Relaxed point defects in Bi2Se2S (Pnma)

Each is one defect in a periodic cell, named by the atoms that it adds and removes. Nearby atoms may have rearranged, and its site needn't be the most stable one. Unless it was free, the lattice is the bulk crystal's, which may come from another functional.

One S vacancy (Bi24S11Se24, charge +2), relaxed in r2SCAN+rVV10:
59
Lattice="0 0 11.3778 11.6411 0 0 0 12.2486 0" pbc="T T T"
Bi 7.751 3.082 0.372
Bi 7.749 11.202 0.385
S 1.456 3.072 0.587
S 1.406 7.118 0.611
Bi 7.792 7.144 0.589
S 1.459 11.17 0.587
Se 5.227 3.1 1.44
Se 5.181 7.137 1.412
Se 5.23 11.203 1.458
Bi 0.319 1.01 1.878
Bi 0.156 5.085 1.877
Bi 0.162 9.181 1.871
Se 8.436 1.015 2.237
Se 8.404 5.061 2.332
Se 8.401 9.212 2.346
Se 2.572 5.099 3.442
Se 2.583 9.184 3.442
Se 2.701 1.024 3.547
Bi 5.991 1.054 3.501
Bi 5.905 5.071 3.855
Bi 5.895 9.261 3.864
Se 11.005 3.038 4.136
Se 11.016 11.245 4.135
Se 11.019 7.143 4.166
S 7.174 7.163 5.027
S 7.046 2.999 5.079
S 6.962 11.361 5.106
Bi 1.809 3.101 5.304
Bi 1.867 7.137 5.286
Bi 1.822 11.18 5.298
Bi 9.689 1.027 6.089
Bi 9.736 5.137 6.089
Bi 9.739 9.164 6.088
S 4.451 5.075 6.334
S 4.465 9.15 6.352
Se 0.535 1.025 7.223
Se 0.575 5.112 7.217
Se 0.577 9.187 7.215
Bi 5.692 7.115 7.486
Bi 5.786 3.222 7.787
Bi 5.799 11.015 7.81
Se 9.033 3.071 7.955
Se 9.058 7.148 7.955
Se 9.034 11.216 7.953
Se 3.25 3.003 9.002
Se 3.258 11.281 9.008
Se 3.217 7.145 9.055
Bi 11.474 3.071 9.491
Bi 11.489 7.157 9.503
Bi 11.481 11.244 9.494
Se 6.478 1.009 9.84
Se 6.428 5.085 9.793
Se 6.434 9.155 9.819
S 10.298 1.043 10.822
S 10.245 5.13 10.779
S 10.25 9.213 10.781
Bi 3.96 1.018 10.924
Bi 3.878 5.125 10.915
Bi 3.892 9.154 10.931

One S vacancy (Bi24S11Se24, charge -2), relaxed in r2SCAN+rVV10:
59
Lattice="0 0 11.3778 11.6411 0 0 0 12.2486 0" pbc="T T T"
Bi 7.683 3.049 0.285
Bi 7.635 7.175 0.359
Bi 7.665 11.163 0.36
S 1.412 3.052 0.664
S 1.381 7.116 0.673
S 1.343 11.188 0.701
Se 5.226 3.125 1.533
Se 5.193 11.218 1.542
Se 5.166 7.14 1.55
Bi 0.147 5.083 1.923
Bi 0.184 0.959 2.006
Bi 0.078 9.185 1.994
Se 8.412 1.018 2.197
Se 8.438 5.1 2.252
Se 8.366 9.177 2.298
Se 2.582 5.119 3.428
Se 2.564 9.213 3.417
Se 2.636 1.053 3.495
Bi 6.039 1.063 3.602
Bi 6.074 5.09 3.772
Bi 5.904 9.145 3.86
Se 10.968 11.253 4.115
Se 11.067 3.058 4.229
Se 11.058 7.145 4.218
S 7.271 3.037 5.039
S 7.269 7.159 5.088
S 6.974 11.332 5.099
Bi 1.922 3.156 5.337
Bi 1.985 7.211 5.308
Bi 2.018 11.283 5.353
Bi 9.793 0.975 6.147
Bi 9.787 5.085 6.139
Bi 9.797 9.167 6.143
S 4.388 8.869 6.245
S 4.483 4.948 6.285
Bi 4.912 11.874 6.876
Se 0.663 1.004 7.236
Se 0.647 5.113 7.235
Se 0.65 9.19 7.238
Bi 5.684 2.774 7.439
Bi 5.705 7.025 7.474
Se 9.116 3.039 7.997
Se 9.124 7.134 7.996
Se 9.06 11.21 7.99
Se 3.273 3.01 9.056
Se 3.237 7.122 9.083
Se 3.1 11.282 9.166
Bi 11.555 3.078 9.547
Bi 11.509 11.256 9.514
Bi 11.563 7.176 9.562
Se 6.432 9.18 9.833
Se 6.439 1.004 9.932
Se 6.445 5.088 9.882
S 10.285 1.071 10.784
S 10.287 5.12 10.772
S 10.268 9.188 10.79
Bi 3.942 5.091 10.927
Bi 3.96 9.18 10.913
Bi 3.929 1.028 10.984

One S vacancy (Bi24S11Se24, charge -1, atomic moments summing to 0.7 μB), relaxed in r2SCAN+rVV10:
59
Lattice="0 0 11.3778 11.6411 0 0 0 12.2486 0" pbc="T T T"
Bi 7.692 3.052 0.294
Bi 7.63 7.141 0.34
Bi 7.672 11.134 0.341
S 1.426 3.064 0.667
S 1.363 7.139 0.667
S 1.375 11.206 0.691
Se 5.224 3.068 1.5
Se 5.201 11.217 1.522
Se 5.17 7.127 1.552
Bi 0.128 5.104 1.933
Bi 0.085 9.189 1.95
Bi 0.232 1.006 1.959
Se 8.43 0.998 2.192
Se 8.423 5.069 2.234
Se 8.382 9.172 2.276
Se 2.566 5.124 3.426
Se 2.552 9.218 3.423
Se 2.669 1.053 3.537
Bi 6.077 1.036 3.605
Bi 6.041 5.075 3.779
Bi 5.938 9.15 3.827
Se 11.041 3.073 4.219
Se 11.036 7.157 4.208
Se 11.051 11.26 4.198
S 7.254 3.031 5.045
S 7.237 7.133 5.067
S 7.095 11.302 5.067
Bi 1.887 3.157 5.331
Bi 1.943 7.196 5.293
Bi 1.957 11.234 5.347
Bi 9.762 5.116 6.143
Bi 9.771 1.02 6.164
Bi 9.765 9.207 6.153
S 4.476 4.973 6.279
S 4.403 8.995 6.261
Bi 5.228 11.647 7.124
Se 0.618 5.133 7.242
Se 0.624 9.199 7.233
Se 0.641 1.028 7.252
Bi 5.655 2.798 7.457
Bi 5.675 7.055 7.494
Se 9.087 3.063 8.011
Se 9.087 7.157 7.998
Se 9.059 11.236 8.009
Se 3.248 3.021 9.051
Se 3.22 7.118 9.085
Se 3.116 11.243 9.126
Bi 11.539 3.09 9.529
Bi 11.511 11.272 9.509
Bi 11.526 7.181 9.552
Se 6.409 0.971 9.847
Se 6.421 9.159 9.836
Se 6.435 5.085 9.861
S 10.303 1.077 10.812
S 10.275 5.136 10.775
S 10.26 9.22 10.789
Bi 3.938 5.081 10.927
Bi 3.945 9.171 10.919
Bi 3.914 1.013 10.954

One Se vacancy (Bi24S12Se23, charge +2), relaxed in r2SCAN+rVV10:
59
Lattice="0 0 11.3778 11.6411 0 0 0 12.2486 0" pbc="T T T"
Bi 7.632 3.064 0.397
Bi 7.706 7.146 0.418
Bi 7.63 11.224 0.39
S 1.379 2.953 0.691
S 1.409 7.13 0.695
S 1.365 11.31 0.678
Se 5.208 7.15 1.528
Se 5.159 11.241 1.542
Bi 11.496 1.014 1.647
Se 5.165 3.051 1.55
Bi 0.152 9.218 1.948
Bi 0.157 5.051 1.952
Se 8.445 1.013 2.259
Se 8.422 5.082 2.261
Se 8.422 9.199 2.258
Se 2.599 5.045 3.43
Se 2.593 9.246 3.423
Bi 6.067 1.04 3.831
Bi 6.008 5.115 3.785
Bi 6.008 9.202 3.789
Se 11.062 7.149 4.142
Se 11.126 3.007 4.203
Se 11.111 11.284 4.2
S 7.247 3.089 5.097
S 7.218 7.168 5.07
S 7.242 11.25 5.092
Bi 1.961 7.143 5.161
Bi 1.848 3.253 5.541
Bi 1.837 11.048 5.523
Bi 9.735 5.111 6.044
Bi 9.727 9.206 6.045
Bi 9.774 1.036 6.106
S 4.354 0.995 6.167
S 4.439 5.077 6.293
S 4.437 9.152 6.291
Se 0.646 5.124 7.156
Se 0.639 9.19 7.16
Se 0.615 1.031 7.261
Bi 5.612 3.02 7.535
Bi 5.603 11.233 7.532
Bi 5.674 7.124 7.576
Se 9.19 7.15 7.926
Se 9.111 3.103 7.962
Se 9.1 11.207 7.958
Se 3.19 3.068 9.085
Se 3.236 7.143 9.088
Se 3.185 11.222 9.088
Bi 11.522 3.107 9.468
Bi 11.52 11.207 9.461
Bi 11.559 7.152 9.681
Se 6.403 1.009 9.818
Se 6.438 5.076 9.814
Se 6.434 9.195 9.821
S 10.196 1.058 10.664
S 10.277 5.15 10.793
S 10.285 9.188 10.784
Bi 3.906 1.014 10.936
Bi 3.956 5.113 10.945
Bi 3.951 9.165 10.951

One Se vacancy (Bi24S12Se23, charge -2), relaxed in r2SCAN+rVV10:
59
Lattice="0 0 11.3778 11.6411 0 0 0 12.2486 0" pbc="T T T"
Bi 7.717 3.115 0.395
Bi 7.722 7.178 0.4
Bi 7.705 11.227 0.37
S 1.426 3.081 0.6
S 1.382 7.163 0.612
S 1.477 11.176 0.632
Se 5.191 3.091 1.509
Se 5.199 7.18 1.505
Se 5.18 11.253 1.496
Bi 0.184 9.216 1.891
Bi 0.254 5.124 1.968
Bi 0.409 1.071 2.086
Se 8.401 1.034 2.254
Se 8.386 5.129 2.283
Se 8.366 9.21 2.285
Se 2.614 5.169 3.441
Se 2.544 9.291 3.503
Bi 6.047 1.071 3.73
Bi 5.927 5.167 3.773
Bi 5.931 9.233 3.774
Se 11.153 2.949 4.177
Se 11.03 7.138 4.185
Se 10.974 11.234 4.243
Bi 2.135 2.152 4.446
S 7.191 3.111 5.031
S 7.186 7.199 5.038
S 7.196 11.269 5.041
Bi 1.893 7.127 5.272
Bi 1.806 11.403 5.404
Bi 9.763 9.194 6.128
Bi 9.751 1.02 6.162
Bi 9.811 5.108 6.194
S 4.453 0.993 6.267
S 4.445 5.125 6.293
S 4.448 9.16 6.312
Se 0.622 5.103 7.307
Se 0.546 9.153 7.325
Se 0.534 1.01 7.374
Bi 5.659 3.056 7.515
Bi 5.688 7.124 7.533
Bi 5.669 11.205 7.543
Se 8.997 3.081 7.986
Se 9.001 7.109 7.981
Se 9.006 11.201 8.001
Se 3.227 3.093 9.062
Se 3.225 7.168 9.091
Se 3.229 11.251 9.069
Bi 11.494 7.123 9.446
Bi 11.447 11.272 9.544
Bi 11.441 3.076 9.581
Se 6.44 1.041 9.826
Se 6.42 5.111 9.857
Se 6.413 9.215 9.857
S 10.23 1.048 10.832
S 10.219 5.104 10.828
S 10.199 9.203 10.828
Bi 3.938 1.06 10.901
Bi 3.913 5.123 10.951
Bi 3.897 9.226 10.97

One Bi vacancy (Bi23S12Se24, charge -3), relaxed in r2SCAN+rVV10:
59
Lattice="0 0 11.3778 11.6411 0 0 0 12.2486 0" pbc="T T T"
S 1.56 3.336 0.445
Bi 7.62 7.145 0.383
Bi 7.725 3.046 0.464
S 1.562 10.91 0.454
Bi 7.729 11.255 0.464
S 1.333 7.12 0.628
Se 5.181 3.089 1.511
Se 5.158 7.15 1.543
Se 5.187 11.212 1.506
Bi 0.169 5.035 1.8
Bi 0.169 9.222 1.805
Se 8.335 1.021 2.328
Se 8.377 5.116 2.304
Se 8.383 9.172 2.297
Se 2.584 1.037 3.374
Se 2.559 9.176 3.437
Se 2.557 5.117 3.452
Bi 5.795 1.043 3.782
Bi 5.948 5.151 3.822
Bi 5.96 9.189 3.813
Se 11.035 3.044 4.188
Se 11.017 7.154 4.213
Se 11.039 11.26 4.177
S 7.164 3.082 5.021
S 7.173 11.265 5.025
S 7.185 7.176 5.098
Bi 1.902 3.003 5.233
Bi 1.905 11.296 5.212
Bi 1.843 7.148 5.335
Bi 9.812 5.045 6.019
Bi 9.815 9.273 6.029
Bi 9.803 1.032 6.076
S 4.463 5.055 6.347
S 4.469 9.179 6.341
S 4.512 0.99 6.376
Se 0.64 1.025 7.223
Se 0.608 5.126 7.252
Se 0.609 9.186 7.257
Bi 5.784 3.057 7.568
Bi 5.788 11.181 7.562
Bi 5.647 7.122 7.676
Se 9.066 3.052 7.939
Se 9.045 7.158 7.911
Se 9.08 11.262 7.954
Se 3.31 3.04 9.046
Se 3.163 7.145 9.08
Se 3.311 11.251 9.051
Bi 11.381 7.161 9.397
Bi 11.495 3.041 9.604
Bi 11.514 11.285 9.606
Se 6.463 1.018 9.892
Se 6.418 5.111 9.866
Se 6.426 9.166 9.858
S 10.178 5.079 10.776
S 10.196 9.256 10.771
Bi 3.943 1.018 10.95
S 10.4 1.039 10.921
Bi 3.801 5.039 10.967
Bi 3.812 9.238 10.964

One Bi vacancy (Bi23S12Se24, charge -2, atomic moments summing to 0.7 μB), relaxed in r2SCAN+rVV10:
59
Lattice="0 0 11.3778 11.6411 0 0 0 12.2486 0" pbc="T T T"
S 1.556 3.328 0.437
Bi 7.621 7.144 0.403
Bi 7.713 3.059 0.456
S 1.546 10.953 0.46
Bi 7.712 11.242 0.456
S 1.336 7.129 0.631
Se 5.181 3.089 1.512
Se 5.18 11.217 1.512
Se 5.154 7.153 1.554
Bi 0.163 5.044 1.792
Bi 0.162 9.231 1.802
Se 8.353 1.02 2.314
Se 8.384 5.113 2.308
Se 8.387 9.172 2.302
Se 2.625 1.038 3.416
Se 2.56 9.19 3.438
Se 2.562 5.102 3.454
Bi 5.844 1.044 3.77
Bi 5.955 5.147 3.821
Bi 5.962 9.192 3.818
Se 11.036 3.035 4.181
Se 11.018 7.153 4.201
Se 11.04 11.267 4.178
S 7.179 3.073 5.029
S 7.185 11.275 5.027
S 7.185 7.174 5.097
Bi 1.891 11.272 5.242
Bi 1.876 3.032 5.267
Bi 1.844 7.157 5.318
Bi 9.821 5.058 6.011
Bi 9.815 9.264 6.024
Bi 9.799 1.027 6.069
S 4.466 5.046 6.34
S 4.47 9.182 6.336
S 4.508 0.991 6.352
Se 0.629 1.025 7.237
Se 0.615 5.117 7.252
Se 0.616 9.182 7.256
Bi 5.77 3.049 7.566
Bi 5.775 11.189 7.564
Bi 5.646 7.123 7.668
Se 9.062 3.062 7.929
Se 9.051 7.156 7.907
Se 9.073 11.252 7.947
Se 3.307 3.047 9.046
Se 3.307 11.255 9.047
Se 3.17 7.149 9.077
Bi 11.381 7.153 9.404
Bi 11.466 3.02 9.617
Bi 11.49 11.269 9.61
Se 6.465 1.015 9.888
Se 6.431 5.111 9.857
Se 6.424 9.165 9.855
S 10.174 5.076 10.779
S 10.189 9.241 10.774
Bi 3.947 1.021 10.945
S 10.374 1.017 10.927
Bi 3.83 5.053 10.956
Bi 3.821 9.243 10.955

One interstitial S atom (Bi24S13Se24, charge -2), relaxed in r2SCAN+rVV10:
61
Lattice="0 0 11.3778 11.6411 0 0 0 12.2486 0" pbc="T T T"
Bi 7.752 7.247 0.191
Bi 7.651 3.159 0.368
Bi 7.655 11.345 0.382
S 1.364 3.017 0.642
S 1.383 7.079 0.561
S 1.357 11.149 0.602
Se 5.238 7.244 1.253
Se 5.19 3.126 1.508
Se 5.187 11.34 1.506
Bi 0.071 0.979 1.838
Bi 0.078 5.081 1.836
Bi 0.079 9.122 1.822
Se 8.353 9.215 2.129
Se 8.338 5.257 2.151
Se 8.467 1.103 2.253
Se 2.523 0.973 3.296
Se 2.518 5.08 3.303
Se 2.521 9.147 3.288
Bi 5.851 5.347 3.702
Bi 5.845 9.133 3.707
Se 11 3.029 4.097
Se 11.012 7.12 4.097
Se 10.99 11.185 4.098
Bi 6.217 1.081 4.157
S 7.151 3.573 4.981
S 7.192 7.254 4.997
S 7.174 10.873 4.982
Bi 1.886 2.985 5.16
Bi 1.908 7.088 5.211
Bi 1.872 11.165 5.154
Bi 9.797 5.085 6.064
Bi 9.773 9.153 6.067
Bi 9.953 1.002 6.182
S 4.192 1.109 6.222
S 4.304 5.295 6.16
S 4.306 9.17 6.187
S 7.263 1.1 6.557
Se 0.692 5.096 7.107
Se 0.662 9.149 7.118
Se 0.861 0.998 7.254
Bi 5.617 3.083 7.422
Bi 5.573 7.209 7.45
Bi 5.656 11.295 7.455
Se 9.093 7.114 7.917
Se 9.261 3.104 7.967
Se 9.21 11.154 7.959
Se 3.196 3.167 9.079
Se 3.224 7.238 9.071
Se 3.209 11.343 9.064
Bi 0.011 3.073 9.447
Bi 11.563 7.134 9.429
Bi 11.626 11.21 9.438
Se 6.439 5.128 9.744
Se 6.439 9.344 9.725
Se 6.354 1.124 9.802
S 10.332 1.023 10.632
S 10.305 5.117 10.678
S 10.298 9.159 10.671
Bi 3.963 5.187 10.938
Bi 3.968 9.339 10.921
Bi 3.895 1.145 10.955

One interstitial Se atom (Bi24S12Se25, charge -2), relaxed in r2SCAN+rVV10:
61
Lattice="0 0 11.3778 11.6411 0 0 0 12.2486 0" pbc="T T T"
Bi 7.769 7.204 0.178
Bi 7.649 3.115 0.38
Bi 7.664 11.294 0.382
S 1.351 3.061 0.643
S 1.389 7.127 0.563
S 1.36 11.194 0.612
Se 5.248 7.218 1.23
Se 5.181 3.094 1.501
Se 5.188 11.3 1.496
Bi 0.06 1.015 1.833
Bi 0.067 5.122 1.831
Bi 0.082 9.161 1.83
Se 8.334 5.237 2.137
Se 8.358 9.172 2.124
Se 8.45 1.054 2.251
Se 2.518 1.016 3.293
Se 2.51 5.124 3.293
Se 2.524 9.19 3.296
Bi 5.808 5.361 3.68
Bi 5.838 9.102 3.713
Se 11.009 3.074 4.102
Se 11.015 7.16 4.104
Se 10.988 11.229 4.105
Bi 6.174 0.989 4.16
Se 7.236 3.546 4.966
S 7.194 7.226 4.976
S 7.184 10.822 4.99
Bi 1.891 3.039 5.155
Bi 1.922 7.139 5.215
Bi 1.875 11.227 5.162
Bi 9.83 5.135 6.083
S 4.301 5.266 6.147
Bi 9.792 9.197 6.067
S 4.175 1.041 6.224
Bi 9.943 1.044 6.185
S 4.307 9.129 6.181
S 7.244 1.053 6.561
Se 0.719 5.13 7.135
Se 0.676 9.19 7.124
Se 0.851 1.038 7.246
Bi 5.593 3.031 7.446
Bi 5.587 7.171 7.441
Bi 5.652 11.25 7.484
Se 9.102 7.159 7.924
Se 9.249 3.138 7.973
Se 9.221 11.19 7.964
Se 3.177 3.124 9.092
Se 3.233 7.198 9.059
Se 3.202 11.309 9.061
Bi 0.005 3.107 9.441
Bi 11.577 7.18 9.433
Bi 11.627 11.247 9.444
Se 6.434 5.08 9.728
Se 6.43 9.298 9.711
Se 6.343 1.083 9.802
S 10.328 1.057 10.64
S 10.308 5.169 10.668
S 10.305 9.205 10.676
Bi 3.964 5.137 10.936
Bi 3.96 9.282 10.908
Bi 3.888 1.09 10.972

One interstitial Se atom (Bi24S12Se25, charge -1, atomic moments summing to 0.7 μB), relaxed in r2SCAN+rVV10:
61
Lattice="0 0 11.3778 11.6411 0 0 0 12.2486 0" pbc="T T T"
Bi 7.766 7.306 0.232
Bi 7.667 3.256 0.391
Bi 7.686 11.399 0.378
S 1.353 2.967 0.617
S 1.372 6.999 0.552
S 1.373 11.092 0.592
Se 5.247 7.33 1.305
Se 5.19 3.188 1.516
Se 5.202 11.411 1.493
Bi 0.105 0.92 1.834
Bi 0.037 5.031 1.806
Bi 0.105 9.072 1.811
Se 8.457 1.158 2.243
Se 8.326 5.325 2.17
Se 8.366 9.293 2.163
Se 2.542 0.924 3.305
Se 2.499 5.011 3.309
Se 2.557 9.068 3.297
Bi 5.733 5.468 3.736
Bi 5.849 9.254 3.74
Bi 6.135 1.145 3.97
Se 11.005 2.967 4.099
Se 10.998 7.063 4.088
Se 11.031 11.111 4.08
Se 7.204 3.622 4.928
S 7.262 11.056 4.945
S 7.159 7.345 4.989
Bi 1.889 2.922 5.181
Bi 1.879 7.004 5.206
Bi 1.904 11.084 5.158
Bi 10.02 0.899 6.13
Bi 9.823 5.015 6.056
Bi 9.78 9.096 6.061
S 4.214 1.155 6.218
S 4.321 5.319 6.217
S 4.339 9.272 6.228
S 7.311 1.049 6.398
Se 0.706 5.031 7.145
Se 0.663 9.098 7.123
Se 0.892 0.937 7.268
Bi 5.599 3.071 7.457
Bi 5.596 7.268 7.488
Bi 5.575 11.343 7.593
Se 9.218 2.988 7.917
Se 9.084 7.061 7.9
Se 9.187 11.102 7.944
Se 3.194 3.224 9.09
Se 3.225 7.3 9.083
Se 3.192 11.386 9.099
Bi 11.618 2.991 9.442
Bi 11.543 7.079 9.413
Bi 11.576 11.159 9.426
Se 6.425 9.39 9.734
Se 6.363 1.169 9.779
Se 6.438 5.196 9.756
S 10.307 0.952 10.653
S 10.278 5.043 10.656
S 10.29 9.101 10.685
Bi 3.951 5.261 10.931
Bi 3.915 1.216 10.983
Bi 3.961 9.382 10.953

One interstitial Bi atom (Bi25S12Se24, charge +5), loosely relaxed in r2SCAN+rVV10:
61
Lattice="0 0 11.3778 11.6411 0 0 0 12.2486 0" pbc="T T T"
Bi 7.717 10.849 0.328
S 1.52 3.492 0.464
Bi 7.561 6.993 0.454
S 1.443 11.201 0.532
S 1.265 7.327 0.621
Se 5.247 11.205 1.529
Bi 0.41 1.217 1.637
Se 5.663 2.937 1.558
Se 5.078 7.02 1.57
Bi 11.631 9.356 1.746
Bi 0.12 5.265 1.896
Se 8.279 8.953 2.262
Se 9.798 12.053 2.539
Bi 8.322 2.698 2.566
Se 8.491 5.381 2.639
Se 2.444 9.325 3.447
Se 2.622 1.092 3.534
Se 2.513 5.248 3.468
Bi 5.797 5.131 3.758
Bi 5.798 9.173 3.816
Bi 5.499 0.872 3.94
Se 11.005 3.082 4.082
Se 10.928 7.276 4.287
Se 10.883 11.166 4.479
S 7.185 2.873 4.897
S 7.126 11.158 5.004
S 7.02 7.17 5.122
Bi 1.834 3.237 5.331
Bi 1.825 7.32 5.284
Bi 2.064 11.287 5.435
Bi 9.74 5.332 5.991
Bi 9.763 0.989 6.187
Bi 9.444 9.208 6.219
S 4.377 4.983 6.26
S 4.283 9.214 6.336
S 4.339 0.815 6.394
Se 0.546 5.198 7.217
Se 0.417 9.358 7.204
Se 0.609 1.127 7.262
Bi 5.528 7.089 7.484
Bi 5.736 11.099 7.546
Bi 5.505 3.016 7.669
Se 9.024 3.143 8.004
Se 8.953 7.131 8.017
Se 8.983 11.331 8.068
Se 3.218 2.977 9.127
Se 3.148 7.103 9.191
Se 3.326 11.229 9.166
Bi 11.568 3.253 9.437
Bi 11.503 11.305 9.417
Bi 11.42 7.24 9.471
Se 6.329 5.078 9.635
Se 6.469 0.917 9.772
Se 6.414 9.075 9.971
Bi 8.039 3.097 10.558
S 10.182 9.319 10.727
S 10.174 5.191 10.801
S 10.287 1.244 10.877
Bi 3.857 5.039 10.997
Bi 3.818 9.18 11.046
Bi 4.054 0.955 11.056

One interstitial Bi atom (Bi25S12Se24, charge +3), loosely relaxed in r2SCAN+rVV10:
61
Lattice="0 0 11.3778 11.6411 0 0 0 12.2486 0" pbc="T T T"
Bi 8.114 3.068 0.182
Bi 7.711 7.183 0.376
Bi 7.704 11.199 0.368
S 0.967 3.011 0.666
S 1.361 7.12 0.691
S 1.351 11.186 0.684
Se 5.673 3.062 1.318
Se 5.212 7.134 1.513
Se 5.209 11.259 1.505
Bi 0.136 9.161 1.945
Bi 11.538 0.837 2.035
Bi 11.518 5.222 2.004
Bi 3.077 3.056 2.1
Se 8.48 1.023 2.21
Se 8.476 5.091 2.211
Se 8.411 9.194 2.266
Se 2.403 0.891 3.549
Se 2.416 5.207 3.549
Se 2.536 9.183 3.505
Bi 5.96 9.206 3.705
Bi 6.089 1.027 3.806
Bi 6.071 5.136 3.823
Se 10.971 3.052 4.221
Se 11.009 7.163 4.258
Se 11.022 11.18 4.284
S 7.25 7.189 5.029
S 7.254 11.241 5.033
S 7.278 3.091 5.078
Bi 1.821 7.307 5.485
Bi 1.846 11.067 5.509
Bi 1.701 3.059 5.559
Bi 9.695 0.971 6.097
Bi 9.69 5.151 6.104
S 4.467 0.974 6.233
S 4.479 5.107 6.238
Bi 9.608 9.183 6.161
S 4.458 9.163 6.261
Se 0.568 5.111 7.235
Se 0.554 9.177 7.237
Se 0.563 1.01 7.251
Bi 5.648 3.044 7.487
Bi 5.733 7.139 7.504
Bi 5.722 11.212 7.498
Se 9.058 3.058 7.955
Se 9.091 7.149 8.012
Se 9.076 11.211 8.005
Se 3.201 3.071 9.04
Se 3.253 7.173 9.047
Se 3.241 11.208 9.047
Bi 11.458 3.079 9.309
Bi 11.535 11.211 9.648
Se 6.538 1.016 9.743
Se 6.552 5.095 9.742
Bi 11.559 7.193 9.658
Se 6.447 9.181 9.833
S 10.292 1.019 10.747
S 10.268 5.168 10.738
Bi 4.046 0.962 10.775
Bi 4.062 5.165 10.775
S 10.229 9.197 10.821
Bi 3.978 9.186 10.976

One interstitial Bi atom (Bi25S12Se24, charge +2, atomic moments summing to 0.6 μB), loosely relaxed in r2SCAN+rVV10:
61
Lattice="0 0 11.3778 11.6411 0 0 0 12.2486 0" pbc="T T T"
Bi 8.203 3.091 0.185
Bi 7.708 7.189 0.378
Bi 7.708 11.222 0.376
S 0.93 3.031 0.723
S 1.358 7.141 0.671
S 1.354 11.178 0.676
Se 5.763 3.102 1.324
Se 5.21 7.136 1.512
Se 5.209 11.268 1.51
Bi 0.13 9.16 1.934
Bi 11.516 0.849 2.024
Bi 11.496 5.191 1.991
Bi 3.177 3.011 2.137
Se 8.469 1.038 2.223
Se 8.473 5.109 2.216
Se 8.406 9.198 2.27
Se 2.362 0.868 3.544
Se 2.392 5.203 3.501
Se 2.531 9.172 3.494
Bi 5.964 9.213 3.738
Bi 6.033 1.083 3.803
Bi 6.008 5.08 3.805
Se 10.967 3.054 4.212
Se 10.997 7.164 4.267
Se 11.007 11.175 4.278
S 7.227 7.174 5.023
S 7.23 11.258 5.031
S 7.27 3.095 5.087
Bi 1.719 3.056 5.515
Bi 1.815 7.284 5.471
Bi 1.836 11.044 5.503
Bi 9.705 0.959 6.11
Bi 9.688 5.156 6.115
Bi 9.574 9.169 6.125
S 4.46 0.979 6.241
S 4.464 5.107 6.25
S 4.44 9.171 6.272
Se 0.578 1.012 7.241
Se 0.573 5.103 7.231
Se 0.536 9.162 7.222
Bi 5.639 3.043 7.492
Bi 5.754 7.137 7.498
Bi 5.733 11.212 7.507
Se 9.077 3.054 7.967
Se 9.077 7.161 8.007
Se 9.079 11.198 7.997
Se 3.195 3.068 9.064
Se 3.259 7.161 9.057
Se 3.243 11.217 9.066
Bi 11.486 3.075 9.342
Bi 11.59 7.222 9.645
Bi 11.552 11.19 9.639
Se 6.554 1.017 9.738
Se 6.558 5.107 9.73
Se 6.433 9.189 9.843
S 10.302 0.989 10.732
S 10.298 5.188 10.707
Bi 4.068 0.964 10.793
Bi 4.077 5.158 10.794
S 10.222 9.205 10.816
Bi 3.959 9.182 10.983

S in place of one Bi atom (Bi23S13Se24, charge +1), relaxed in r2SCAN+rVV10:
60
Lattice="0 0 11.3778 11.6411 0 0 0 12.2486 0" pbc="T T T"
Bi 7.727 3.036 0.379
Bi 7.727 7.145 0.375
Bi 7.736 11.26 0.377
S 1.311 7.127 0.711
S 1.448 2.625 0.753
S 1.454 11.599 0.777
Se 5.233 3.059 1.502
Se 5.235 7.155 1.5
Se 5.24 11.247 1.508
S 0.888 0.993 1.876
Bi 0.083 5.095 2.026
Bi 0.071 9.178 2.044
Se 8.424 5.095 2.245
Se 8.43 9.189 2.243
Se 8.483 1.023 2.256
Se 2.564 5.045 3.399
Se 2.556 9.221 3.412
Se 2.55 1.008 3.498
Bi 6.091 1.039 3.669
Bi 6.01 5.113 3.798
Bi 6.012 9.216 3.804
Se 11.05 7.124 4.048
Se 10.966 3.073 4.207
Se 10.973 11.219 4.207
S 7.197 3.089 5.09
S 7.223 7.17 5.06
S 7.196 11.253 5.088
Bi 1.925 7.135 5.235
Bi 1.767 3.15 5.381
Bi 1.77 11.124 5.385
Bi 9.722 1.033 6
Bi 9.724 5.09 6.122
Bi 9.718 9.21 6.12
S 4.293 0.998 6.206
S 4.411 5.115 6.273
S 4.409 9.125 6.271
Se 0.551 1.026 7.187
Se 0.602 5.144 7.19
Se 0.601 9.13 7.174
Bi 5.518 3.016 7.526
Bi 5.696 7.128 7.549
Bi 5.512 11.242 7.533
Se 9.044 3.074 7.932
Se 9.053 11.222 7.93
Se 9.09 7.153 8.018
Se 3.142 3.087 9.126
Se 3.233 7.152 9.101
Se 3.139 11.213 9.119
Bi 11.377 2.991 9.441
Bi 11.382 11.335 9.438
Bi 11.523 7.163 9.597
Se 6.45 1.012 9.767
Se 6.437 5.082 9.809
Se 6.438 9.204 9.808
S 10.185 1.029 10.751
S 10.322 5.078 10.802
S 10.343 9.267 10.807
Bi 3.963 1.022 10.934
Bi 3.978 9.16 10.947
Bi 3.976 5.136 10.954
